Relaxed structures from a DFT study of Sb on Au's site in Au (Fm-3m)

They can include metastable forms and reference structures, such as a clean host or a free molecule. Learned potentials proposed many of the starting structures, and made any amorphous part.

A periodic cell (Au215Sb), relaxed in r2SCAN:
216
Lattice="0 12.3734 12.3734 12.3734 0 12.3734 12.3734 12.3734 0" pbc="T T T"
Sb 0 0 0
Au 2.098 2.098 0
Au 4.14 4.14 0
Au 6.187 6.187 0
Au 8.233 8.233 0
Au 10.275 10.275 0
Au 2.098 0 2.098
Au 0 2.098 2.098
Au 4.138 2.07 2.07
Au 2.07 4.138 2.07
Au 6.191 4.127 2.065
Au 4.127 6.191 2.065
Au 8.247 6.182 2.065
Au 6.182 8.247 2.065
Au 10.303 8.235 2.07
Au 8.235 10.303 2.07
Au 12.373 10.275 2.098
Au 10.275 12.373 2.098
Au 4.14 0 4.14
Au 2.07 2.07 4.138
Au 6.191 2.065 4.127
Au 0 4.14 4.14
Au 4.129 4.129 4.129
Au 8.25 4.124 4.124
Au 2.065 6.191 4.127
Au 6.187 6.187 4.126
Au 10.309 6.182 4.127
Au 4.124 8.25 4.124
Au 8.245 8.245 4.129
Au 12.373 8.233 4.14
Au 6.182 10.309 4.127
Au 10.303 10.303 4.138
Au 14.443 10.303 4.138
Au 8.233 12.373 4.14
Au 12.373 12.373 4.135
Au 10.303 14.443 4.138
Au 6.187 0 6.187
Au 4.127 2.065 6.191
Au 8.247 2.065 6.182
Au 2.065 4.127 6.191
Au 6.187 4.126 6.187
Au 10.309 4.127 6.182
Au 0 6.187 6.187
Au 4.126 6.187 6.187
Au 8.247 6.187 6.187
Au 12.373 6.187 6.187
Au 2.065 8.247 6.182
Au 6.187 8.247 6.187
Au 10.309 8.247 6.191
Au 14.438 8.247 6.191
Au 4.127 10.309 6.182
Au 8.247 10.309 6.191
Au 12.373 10.309 6.192
Au 16.5 10.309 6.191
Au 6.187 12.373 6.187
Au 10.309 12.373 6.192
Au 14.438 12.373 6.192
Au 8.247 14.438 6.191
Au 12.373 14.438 6.192
Au 10.309 16.5 6.191
Au 8.233 0 8.233
Au 6.182 2.065 8.247
Au 10.303 2.07 8.235
Au 4.124 4.124 8.25
Au 8.245 4.129 8.245
Au 12.373 4.14 8.233
Au 2.065 6.182 8.247
Au 6.187 6.187 8.247
Au 10.309 6.191 8.247
Au 14.438 6.191 8.247
Au 0 8.233 8.233
Au 4.129 8.245 8.245
Au 8.25 8.25 8.25
Au 16.497 8.25 8.25
Au 2.07 10.303 8.235
Au 6.191 10.309 8.247
Au 18.556 10.309 8.247
Au 4.14 12.373 8.233
Au 6.191 14.438 8.247
Au 8.25 16.497 8.25
Au 10.309 18.556 8.247
Au 12.373 8.25 8.25
Au 10.312 10.312 8.251
Au 14.435 10.312 8.251
Au 8.25 12.373 8.25
Au 12.373 12.373 8.25
Au 16.497 12.373 8.25
Au 10.312 14.435 8.251
Au 14.435 14.435 8.251
Au 12.373 16.497 8.25
Au 10.275 0 10.275
Au 8.235 2.07 10.303
Au 12.373 2.098 10.275
Au 6.182 4.127 10.309
Au 10.303 4.138 10.303
Au 14.443 4.138 10.303
Au 4.127 6.182 10.309
Au 8.247 6.191 10.309
Au 12.373 6.192 10.309
Au 16.5 6.191 10.309
Au 2.07 8.235 10.303
Au 6.191 8.247 10.309
Au 18.556 8.247 10.309
Au 10.312 8.251 10.312
Au 14.435 8.251 10.312
Au 0 10.275 10.275
Au 4.138 10.303 10.303
Au 8.251 10.312 10.312
Au 12.373 10.313 10.313
Au 16.495 10.312 10.312
Au 20.609 10.303 10.303
Au 2.098 12.373 10.275
Au 6.192 12.373 10.309
Au 10.313 12.373 10.313
Au 14.434 12.373 10.313
Au 18.555 12.373 10.309
Au 4.138 14.443 10.303
Au 8.251 14.435 10.312
Au 12.373 14.434 10.313
Au 16.495 14.435 10.312
Au 6.191 16.5 10.309
Au 10.312 16.495 10.312
Au 14.435 16.495 10.312
Au 8.247 18.556 10.309
Au 12.373 18.555 10.309
Au 10.303 20.609 10.303
Au 10.275 2.098 12.373
Au 8.233 4.14 12.373
Au 12.373 4.135 12.373
Au 6.187 6.187 12.373
Au 10.309 6.192 12.373
Au 14.438 6.192 12.373
Au 4.14 8.233 12.373
Au 8.25 8.25 12.373
Au 12.373 8.25 12.373
Au 16.497 8.25 12.373
Au 2.098 10.275 12.373
Au 6.192 10.309 12.373
Au 10.313 10.313 12.373
Au 14.434 10.313 12.373
Au 18.555 10.309 12.373
Au 4.135 12.373 12.373
Au 8.25 12.373 12.373
Au 12.373 12.373 12.373
Au 16.496 12.373 12.373
Au 20.612 12.373 12.373
Au 6.192 14.438 12.373
Au 10.313 14.434 12.373
Au 14.434 14.434 12.373
Au 18.555 14.438 12.373
Au 8.25 16.497 12.373
Au 12.373 16.496 12.373
Au 16.497 16.497 12.373
Au 10.309 18.555 12.373
Au 14.438 18.555 12.373
Au 12.373 20.612 12.373
Au 10.303 4.138 14.443
Au 8.247 6.191 14.438
Au 12.373 6.192 14.438
Au 6.191 8.247 14.438
Au 10.312 8.251 14.435
Au 14.435 8.251 14.435
Au 4.138 10.303 14.443
Au 8.251 10.312 14.435
Au 12.373 10.313 14.434
Au 16.495 10.312 14.435
Au 6.192 12.373 14.438
Au 10.313 12.373 14.434
Au 14.434 12.373 14.434
Au 18.555 12.373 14.438
Au 8.251 14.435 14.435
Au 12.373 14.434 14.434
Au 16.495 14.435 14.435
Au 20.609 14.443 14.443
Au 10.312 16.495 14.435
Au 14.435 16.495 14.435
Au 18.556 16.5 14.438
Au 12.373 18.555 14.438
Au 16.5 18.556 14.438
Au 14.443 20.609 14.443
Au 10.309 6.191 16.5
Au 8.25 8.25 16.497
Au 12.373 8.25 16.497
Au 6.191 10.309 16.5
Au 10.312 10.312 16.495
Au 14.435 10.312 16.495
Au 8.25 12.373 16.497
Au 12.373 12.373 16.496
Au 16.497 12.373 16.497
Au 10.312 14.435 16.495
Au 14.435 14.435 16.495
Au 18.556 14.438 16.5
Au 12.373 16.497 16.497
Au 16.497 16.497 16.497
Au 20.618 16.502 16.502
Au 14.438 18.556 16.5
Au 18.56 18.56 16.499
Au 16.502 20.618 16.502
Au 10.309 8.247 18.556
Au 8.247 10.309 18.556
Au 12.373 10.309 18.555
Au 10.309 12.373 18.555
Au 14.438 12.373 18.555
Au 12.373 14.438 18.555
Au 16.5 14.438 18.556
Au 14.438 16.5 18.556
Au 18.56 16.499 18.56
Au 16.499 18.56 18.56
Au 20.621 18.56 18.56
Au 18.56 20.621 18.56
Au 10.303 10.303 20.609
Au 12.373 12.373 20.612
Au 14.443 14.443 20.609
Au 16.502 16.502 20.618
Au 18.56 18.56 20.621
Au 20.618 20.618 20.618
